Relaxed point defects in Sc3InN2 (P63/mmc)

Each is one defect in a periodic cell, named by the atoms that it adds and removes. Nearby atoms may have rearranged, and its site needn't be the most stable one. Unless it was free, the lattice is the bulk crystal's, which may come from another functional.

One interstitial N atom (In14N29Sc42), relaxed in r2SCAN with the lattice free:
85
Lattice="6.4798 5.6117 0 1.62 -8.4176 0 0 0 -20.1537" pbc="T T T"
N 1.618 -4.654 -18.861
N 4.852 -4.674 -18.861
N 3.253 -1.864 -18.861
N 6.481 -1.86 -18.859
N 1.621 0.945 -18.859
N 6.48 3.752 -18.859
N 4.861 0.946 -18.848
Sc 1.619 -6.502 -17.744
Sc 6.452 -3.75 -17.744
Sc 3.241 -3.731 -17.718
Sc 1.652 -0.94 -17.744
Sc 4.876 -0.927 -17.703
Sc 3.232 1.869 -17.703
Sc 6.475 1.895 -17.703
In 1.621 -8.407 -15.517
In 3.259 -5.564 -15.145
In 1.645 -2.83 -15.145
In 4.819 -2.799 -15.145
In 3.268 0.012 -15.138
In 6.466 0.033 -15.138
In 4.849 2.792 -15.138
N 1.621 -8.407 -13.479
Sc 1.62 -6.615 -12.57
Sc 6.549 -3.692 -12.57
Sc 1.554 -0.886 -12.57
Sc 3.241 -3.731 -12.539
Sc 4.833 -0.925 -12.537
Sc 3.254 1.905 -12.537
Sc 6.495 1.857 -12.537
N 4.835 -4.679 -11.383
N 1.623 -4.637 -11.382
N 3.265 -1.877 -11.382
N 4.861 0.946 -11.405
N 6.445 -1.84 -11.337
N 1.656 0.966 -11.337
N 6.481 3.711 -11.337
Sc 3.239 -5.609 -10.063
Sc 1.616 -2.79 -10.063
Sc 4.868 -2.794 -10.063
Sc 3.233 0.012 -10.063
Sc 6.483 0.003 -10.063
Sc 4.866 2.822 -10.063
Sc 1.621 -8.407 -10.018
N 1.62 -6.536 -8.709
N 3.241 -3.731 -8.702
N 6.481 -3.732 -8.709
N 1.622 -0.924 -8.709
N 4.856 -0.921 -8.705
N 3.246 1.883 -8.705
N 6.48 1.875 -8.705
Sc 1.62 -4.664 -7.573
Sc 4.859 -4.668 -7.573
Sc 3.243 -1.861 -7.573
Sc 6.48 -1.862 -7.566
Sc 1.62 0.947 -7.566
Sc 4.861 0.946 -7.575
Sc 6.483 3.751 -7.566
In 1.621 -8.407 -5.041
In 3.241 -5.602 -5.043
In 1.62 -2.795 -5.043
In 4.862 -2.795 -5.043
In 3.241 0.009 -5.044
In 6.481 0.011 -5.044
In 4.86 2.816 -5.044
Sc 1.621 -4.667 -2.515
Sc 4.862 -4.666 -2.515
Sc 3.24 -1.86 -2.515
Sc 6.481 -1.86 -2.515
Sc 1.621 0.945 -2.515
Sc 4.861 0.946 -2.517
Sc 6.48 3.751 -2.515
N 1.621 -6.538 -1.378
N 3.241 -3.731 -1.378
N 6.482 -3.73 -1.378
N 1.62 -0.925 -1.378
N 4.86 -0.924 -1.377
N 3.242 1.881 -1.377
N 6.48 1.88 -1.377
Sc 1.621 -8.407 -0.04
Sc 3.245 -5.6 -0.043
Sc 1.62 -2.8 -0.043
Sc 4.858 -2.793 -0.043
Sc 3.248 0.012 -0.039
Sc 6.475 0.016 -0.039
Sc 4.859 2.809 -0.039
